Relaxed structures from a DFT study of SiI4 adsorbed on bare Cu(111)

They can include metastable forms and reference structures, such as a clean host or a free molecule. Learned potentials proposed many of the starting structures, and made any amorphous part.

A slab (Cu64I4Si), relaxed in r2SCAN+rVV10 with the first 32 atoms held:
69
Lattice="10.07 0 0 -5.035 8.7209 0 0 0 27" pbc="T T F"
Cu 0 1.454 5
Cu 2.518 1.454 5
Cu 5.035 1.454 5
Cu 7.553 1.454 5
Cu -1.259 3.634 5
Cu 1.259 3.634 5
Cu 3.776 3.634 5
Cu 6.294 3.634 5
Cu -2.518 5.814 5
Cu 0 5.814 5
Cu 2.518 5.814 5
Cu 5.035 5.814 5
Cu -3.776 7.994 5
Cu -1.259 7.994 5
Cu 1.259 7.994 5
Cu 3.776 7.994 5
Cu 1.259 0.727 7.056
Cu 3.776 0.727 7.056
Cu 6.294 0.727 7.056
Cu 8.811 0.727 7.056
Cu 0 2.907 7.056
Cu 2.518 2.907 7.056
Cu 5.035 2.907 7.056
Cu 7.553 2.907 7.056
Cu -1.259 5.087 7.056
Cu 1.259 5.087 7.056
Cu 3.776 5.087 7.056
Cu 6.294 5.087 7.056
Cu -2.518 7.267 7.056
Cu 0 7.267 7.056
Cu 2.518 7.267 7.056
Cu 5.035 7.267 7.056
Cu 2.495 0.022 9.095
Cu 5.017 0.012 9.096
Cu 7.546 0.006 9.092
Cu 10.031 0.021 9.104
Cu -1.289 2.232 9.119
Cu 1.241 2.204 9.11
Cu 3.754 2.193 9.108
Cu 6.25 2.17 9.063
Cu -0.047 4.374 9.131
Cu 2.494 4.373 9.141
Cu 4.994 4.385 9.122
Cu 7.537 4.383 9.088
Cu 1.251 6.532 9.113
Cu 3.767 6.545 9.139
Cu -1.258 6.561 9.09
Cu 6.249 6.555 9.09
Cu 6.214 3.532 11.048
Cu -0.064 1.499 11.107
Cu 2.446 1.452 11.143
Cu 7.517 1.465 11.106
Cu 1.214 3.641 11.134
Cu -2.514 5.976 11.069
Cu -3.823 8.045 11.105
Cu -1.275 8.04 11.121
Cu 1.24 8.01 11.102
Cu 5.021 1.411 11.154
Cu 3.753 3.622 11.192
Cu 2.494 5.825 11.178
Cu -0.033 5.869 11.174
Cu 3.752 8.059 11.154
Cu -1.394 3.696 11.323
Cu 5.057 5.807 11.306
Si 6.743 4.796 12.749
I 3.697 1.866 13.393
I 0.269 4.348 13.418
I 3.537 6.827 13.417
I 6.656 4.683 15.185

A slab (Cu64I4Si), relaxed in r2SCAN+rVV10 with the first 32 atoms held:
69
Lattice="10.07 0 0 -5.035 8.7209 0 0 0 27" pbc="T T F"
Cu 0 1.454 5
Cu 2.518 1.454 5
Cu 5.035 1.454 5
Cu 7.553 1.454 5
Cu -1.259 3.634 5
Cu 1.259 3.634 5
Cu 3.776 3.634 5
Cu 6.294 3.634 5
Cu -2.518 5.814 5
Cu 0 5.814 5
Cu 2.518 5.814 5
Cu 5.035 5.814 5
Cu -3.776 7.994 5
Cu -1.259 7.994 5
Cu 1.259 7.994 5
Cu 3.776 7.994 5
Cu 1.259 0.727 7.056
Cu 3.776 0.727 7.056
Cu 6.294 0.727 7.056
Cu 8.811 0.727 7.056
Cu 0 2.907 7.056
Cu 2.518 2.907 7.056
Cu 5.035 2.907 7.056
Cu 7.553 2.907 7.056
Cu -1.259 5.087 7.056
Cu 1.259 5.087 7.056
Cu 3.776 5.087 7.056
Cu 6.294 5.087 7.056
Cu -2.518 7.267 7.056
Cu 0 7.267 7.056
Cu 2.518 7.267 7.056
Cu 5.035 7.267 7.056
Cu 2.5 0.026 9.109
Cu 5.009 0.016 9.096
Cu 7.512 0.002 9.101
Cu 10.037 0.019 9.087
Cu 1.23 2.194 9.1
Cu 3.747 2.188 9.114
Cu 6.256 2.202 9.121
Cu 8.79 2.214 9.101
Cu -0.028 4.364 9.123
Cu 2.483 4.38 9.106
Cu 5.014 4.382 9.114
Cu 7.526 4.375 9.096
Cu 6.263 6.543 9.109
Cu -1.293 6.56 9.111
Cu 1.242 6.563 9.123
Cu 3.75 6.559 9.1
Cu 7.512 1.477 11.103
Cu 3.741 3.655 11.107
Cu -0.028 5.83 11.11
Cu -2.558 5.858 11.144
Cu -3.813 8.016 11.077
Cu -1.317 8.007 11.143
Cu -0.048 1.461 11.155
Cu 2.484 1.481 11.15
Cu 4.997 1.488 11.165
Cu 6.244 3.65 11.166
Cu -1.297 3.665 11.159
Cu 1.231 3.665 11.16
Cu 2.477 5.823 11.16
Cu 4.994 5.83 11.15
Cu 1.212 8.012 11.159
Cu 3.746 8.033 11.154
Si 8.596 0.851 13.066
I -2.545 4.505 13.405
I -0.14 8.673 13.405
I 1.164 2.152 13.485
I 3.75 6.642 13.486

A slab (Cu64I4Si), relaxed in r2SCAN+rVV10 with the first 32 atoms held:
69
Lattice="10.07 0 0 -5.035 8.7209 0 0 0 27" pbc="T T F"
Cu 0 1.454 5
Cu 2.518 1.454 5
Cu 5.035 1.454 5
Cu 7.553 1.454 5
Cu -1.259 3.634 5
Cu 1.259 3.634 5
Cu 3.776 3.634 5
Cu 6.294 3.634 5
Cu -2.518 5.814 5
Cu 0 5.814 5
Cu 2.518 5.814 5
Cu 5.035 5.814 5
Cu -3.776 7.994 5
Cu -1.259 7.994 5
Cu 1.259 7.994 5
Cu 3.776 7.994 5
Cu 1.259 0.727 7.056
Cu 3.776 0.727 7.056
Cu 6.294 0.727 7.056
Cu 8.811 0.727 7.056
Cu 0 2.907 7.056
Cu 2.518 2.907 7.056
Cu 5.035 2.907 7.056
Cu 7.553 2.907 7.056
Cu -1.259 5.087 7.056
Cu 1.259 5.087 7.056
Cu 3.776 5.087 7.056
Cu 6.294 5.087 7.056
Cu -2.518 7.267 7.056
Cu 0 7.267 7.056
Cu 2.518 7.267 7.056
Cu 5.035 7.267 7.056
Cu 2.496 0.012 9.101
Cu 5.004 0.017 9.101
Cu 7.509 0.013 9.101
Cu 10.038 0.019 9.078
Cu 1.226 2.208 9.103
Cu 3.751 2.189 9.109
Cu 6.256 2.192 9.111
Cu 8.774 2.209 9.102
Cu -0.032 4.375 9.11
Cu 2.481 4.38 9.093
Cu 5.004 4.382 9.093
Cu 7.527 4.381 9.093
Cu -1.297 6.565 9.113
Cu 1.23 6.564 9.113
Cu 3.733 6.553 9.107
Cu 6.272 6.552 9.106
Cu -0.044 1.463 11.119
Cu 2.457 1.475 11.107
Cu 7.525 1.478 11.108
Cu 3.752 3.66 11.108
Cu 6.239 3.661 11.105
Cu -0.045 5.841 11.089
Cu 4.994 5.847 11.114
Cu -3.835 8.025 11.117
Cu 3.75 8.026 11.116
Cu 4.996 1.504 11.164
Cu -1.3 3.636 11.153
Cu 1.219 3.634 11.151
Cu -2.574 5.851 11.158
Cu 2.493 5.852 11.16
Cu -1.326 8.025 11.154
Cu 1.245 8.025 11.154
I -0.042 8.716 13.387
I -2.075 4.611 13.549
I 2.079 4.583 13.525
Si 0.002 5.266 15.23
I 0.015 3.134 16.55

A slab (Cu64I4Si), relaxed in r2SCAN+rVV10 with the first 32 atoms held:
69
Lattice="10.07 0 0 -5.035 8.7209 0 0 0 27" pbc="T T F"
Cu 0 1.454 5
Cu 2.518 1.454 5
Cu 5.035 1.454 5
Cu 7.553 1.454 5
Cu -1.259 3.634 5
Cu 1.259 3.634 5
Cu 3.776 3.634 5
Cu 6.294 3.634 5
Cu -2.518 5.814 5
Cu 0 5.814 5
Cu 2.518 5.814 5
Cu 5.035 5.814 5
Cu -3.776 7.994 5
Cu -1.259 7.994 5
Cu 1.259 7.994 5
Cu 3.776 7.994 5
Cu 1.259 0.727 7.056
Cu 3.776 0.727 7.056
Cu 6.294 0.727 7.056
Cu 8.811 0.727 7.056
Cu 0 2.907 7.056
Cu 2.518 2.907 7.056
Cu 5.035 2.907 7.056
Cu 7.553 2.907 7.056
Cu -1.259 5.087 7.056
Cu 1.259 5.087 7.056
Cu 3.776 5.087 7.056
Cu 6.294 5.087 7.056
Cu -2.518 7.267 7.056
Cu 0 7.267 7.056
Cu 2.518 7.267 7.056
Cu 5.035 7.267 7.056
Cu -1.284 6.555 9.036
Cu 2.481 0.025 9.101
Cu 5.012 0.027 9.102
Cu 7.526 0.018 9.131
Cu 10.04 0.017 9.137
Cu 1.229 2.197 9.099
Cu 3.748 2.189 9.123
Cu 6.268 2.195 9.094
Cu 8.783 2.194 9.131
Cu -0.026 4.369 9.105
Cu 2.475 4.385 9.124
Cu 5.013 4.381 9.123
Cu 7.518 4.367 9.103
Cu 1.238 6.559 9.105
Cu 3.747 6.558 9.099
Cu 6.254 6.559 9.102
Cu -1.306 3.687 11.145
Cu 3.728 3.662 11.108
Cu -2.601 5.805 11.101
Cu -0.009 5.819 11.117
Cu 1.187 8.008 11.145
Cu -1.294 8.073 11.097
Cu -0.048 1.472 11.159
Cu 2.482 1.476 11.166
Cu 4.991 1.48 11.161
Cu 7.524 1.47 11.153
Cu 1.213 3.666 11.168
Cu 6.249 3.659 11.162
Cu 2.467 5.837 11.168
Cu 4.998 5.834 11.166
Cu -3.785 8 11.155
Cu 3.736 8.026 11.159
Si -1.331 6.589 12.77
I 1.211 2.188 13.394
I 6.281 2.186 13.39
I 3.744 6.577 13.394
I -1.392 6.651 15.203

A slab (Cu64I4Si), relaxed in r2SCAN+rVV10 with the first 32 atoms held:
69
Lattice="10.07 0 0 -5.035 8.7209 0 0 0 27" pbc="T T F"
Cu 0 1.45 5
Cu 2.52 1.45 5
Cu 5.04 1.45 5
Cu 7.55 1.45 5
Cu -1.26 3.63 5
Cu 1.26 3.63 5
Cu 3.78 3.63 5
Cu 6.29 3.63 5
Cu -2.52 5.81 5
Cu 0 5.81 5
Cu 2.52 5.81 5
Cu 5.04 5.81 5
Cu -3.78 7.99 5
Cu -1.26 7.99 5
Cu 1.26 7.99 5
Cu 3.78 7.99 5
Cu 1.26 0.73 7.06
Cu 3.78 0.73 7.06
Cu 6.29 0.73 7.06
Cu 8.81 0.73 7.06
Cu 0 2.91 7.06
Cu 2.52 2.91 7.06
Cu 5.04 2.91 7.06
Cu 7.55 2.91 7.06
Cu -1.26 5.09 7.06
Cu 1.26 5.09 7.06
Cu 3.78 5.09 7.06
Cu 6.29 5.09 7.06
Cu -2.52 7.27 7.06
Cu 0 7.27 7.06
Cu 2.52 7.27 7.06
Cu 5.04 7.27 7.06
Cu -3.784 6.558 9.047
Cu 2.499 0.035 9.106
Cu 4.985 0.006 9.146
Cu 7.502 0.018 9.125
Cu 10.014 0.047 9.071
Cu 1.224 2.203 9.13
Cu 3.74 2.216 9.097
Cu 6.254 2.19 9.113
Cu 8.773 2.197 9.102
Cu 7.537 4.347 9.069
Cu 2.496 4.396 9.128
Cu 5.007 4.396 9.139
Cu -1.262 6.559 9.102
Cu 1.242 6.559 9.111
Cu 3.773 6.56 9.136
Cu -0.02 4.38 9.162
Cu -2.48 5.715 11.042
Cu -3.899 8.123 11.028
Cu 4.962 1.475 11.121
Cu 6.262 3.65 11.122
Cu 3.721 8.034 11.131
Cu -0.067 1.492 11.165
Cu 2.482 1.455 11.165
Cu 7.458 1.474 11.157
Cu -1.273 3.639 11.178
Cu 1.261 3.661 11.178
Cu 3.804 3.708 11.161
Cu -0.015 5.835 11.199
Cu 2.536 5.865 11.167
Cu 5.095 5.886 11.249
Cu -1.407 7.963 11.229
Cu 1.165 8.048 11.165
Si -3.233 6.902 12.723
I 8.67 2.165 13.395
I 2.862 2.76 13.392
I 1.334 6.693 13.398
I -3.21 7.029 15.155

A slab (Cu64I4Si), relaxed in rev-vdW-DF2 with the first 32 atoms held:
69
Lattice="10.204 0 0 -5.102 8.8369 0 0 0 27.3591" pbc="T T F"
Cu 0 1.473 5.066
Cu 2.551 1.473 5.066
Cu 5.102 1.473 5.066
Cu 7.653 1.473 5.066
Cu -1.276 3.682 5.066
Cu 1.276 3.682 5.066
Cu 3.826 3.682 5.066
Cu 6.378 3.682 5.066
Cu -2.551 5.891 5.066
Cu 0 5.891 5.066
Cu 2.551 5.891 5.066
Cu 5.102 5.891 5.066
Cu -3.826 8.1 5.066
Cu -1.276 8.1 5.066
Cu 1.276 8.1 5.066
Cu 3.826 8.1 5.066
Cu 1.276 0.737 7.15
Cu 3.826 0.737 7.15
Cu 6.378 0.737 7.15
Cu 8.928 0.737 7.15
Cu 0 2.946 7.15
Cu 2.551 2.946 7.15
Cu 5.102 2.946 7.15
Cu 7.653 2.946 7.15
Cu -1.276 5.155 7.15
Cu 1.276 5.155 7.15
Cu 3.826 5.155 7.15
Cu 6.378 5.155 7.15
Cu -2.551 7.364 7.15
Cu 0 7.364 7.15
Cu 2.552 7.364 7.15
Cu 5.102 7.364 7.15
Cu 2.527 0.011 9.198
Cu 5.092 0.03 9.245
Cu 7.628 0.001 9.224
Cu 1.253 2.223 9.223
Cu 3.803 2.227 9.224
Cu 6.345 2.228 9.213
Cu 8.915 2.23 9.224
Cu -0.026 4.435 9.228
Cu 5.075 4.43 9.224
Cu 7.622 4.412 9.245
Cu -1.304 6.644 9.197
Cu 1.249 6.642 9.228
Cu 3.803 6.641 9.223
Cu 6.356 6.643 9.198
Cu 10.16 0.025 9.252
Cu 2.523 4.434 9.274
Cu 7.62 1.492 11.222
Cu -0.039 1.482 11.323
Cu 2.52 1.467 11.265
Cu 5.071 1.488 11.315
Cu -1.326 3.704 11.317
Cu 1.25 3.71 11.308
Cu 3.776 3.711 11.301
Cu 6.349 3.701 11.315
Cu -2.596 5.859 11.261
Cu -0.064 5.928 11.274
Cu 2.514 5.9 11.308
Cu 5.091 5.921 11.266
Cu -3.904 8.145 11.275
Cu 1.231 8.133 11.317
Cu 3.799 8.13 11.323
Cu -1.27 8.155 11.262
Si -2.57 7.373 12.943
I -0.029 2.989 13.559
I 5.04 2.981 13.556
I 2.499 7.368 13.559
I -2.472 7.306 15.399

A slab (Cu64I4Si), relaxed in vdW-DF2 with the first 32 atoms held:
69
Lattice="10.6168 0 0 -5.3084 9.1944 0 0 0 28.4661" pbc="T T F"
Cu 0 1.533 5.271
Cu 2.655 1.533 5.271
Cu 5.308 1.533 5.271
Cu 7.963 1.533 5.271
Cu -1.327 3.831 5.271
Cu 1.327 3.831 5.271
Cu 3.981 3.831 5.271
Cu 6.636 3.831 5.271
Cu -2.655 6.13 5.271
Cu 0 6.13 5.271
Cu 2.655 6.13 5.271
Cu 5.308 6.13 5.271
Cu -3.981 8.428 5.271
Cu -1.327 8.428 5.271
Cu 1.327 8.428 5.271
Cu 3.981 8.428 5.271
Cu 1.327 0.766 7.439
Cu 3.981 0.766 7.439
Cu 6.636 0.766 7.439
Cu 9.289 0.766 7.439
Cu 0 3.065 7.439
Cu 2.655 3.065 7.439
Cu 5.308 3.065 7.439
Cu 7.963 3.065 7.439
Cu -1.327 5.363 7.439
Cu 1.327 5.363 7.439
Cu 3.981 5.363 7.439
Cu 6.636 5.363 7.439
Cu -2.655 7.662 7.439
Cu 0 7.662 7.439
Cu 2.655 7.662 7.439
Cu 5.308 7.662 7.439
Cu 5.315 0.026 9.625
Cu 10.593 0.014 9.645
Cu -1.317 2.317 9.588
Cu 1.312 2.31 9.589
Cu 3.978 2.314 9.591
Cu 6.613 2.312 9.575
Cu -0.014 4.605 9.599
Cu 5.293 4.593 9.591
Cu 7.943 4.579 9.626
Cu -3.981 6.906 9.568
Cu -1.353 6.91 9.564
Cu 1.313 6.904 9.599
Cu 3.964 6.903 9.589
Cu -2.663 9.189 9.568
Cu 2.644 9.177 9.588
Cu 2.64 4.605 9.661
Cu 7.956 1.536 11.634
Cu 2.646 1.521 11.67
Cu -2.702 6.035 11.745
Cu 5.314 6.142 11.67
Cu -0.06 6.164 11.692
Cu -1.27 8.517 11.743
Cu -0.017 1.52 11.786
Cu 5.309 1.543 11.773
Cu -1.36 3.833 11.782
Cu 6.627 3.825 11.774
Cu 1.325 3.857 11.771
Cu 3.941 3.854 11.768
Cu 2.631 6.119 11.771
Cu 3.983 8.448 11.786
Cu -4.046 8.466 11.784
Cu 1.309 8.455 11.782
Si -2.59 7.625 13.415
I -0.002 3.088 14.142
I 5.269 3.086 14.143
I 2.632 7.652 14.142
I -2.528 7.596 15.921
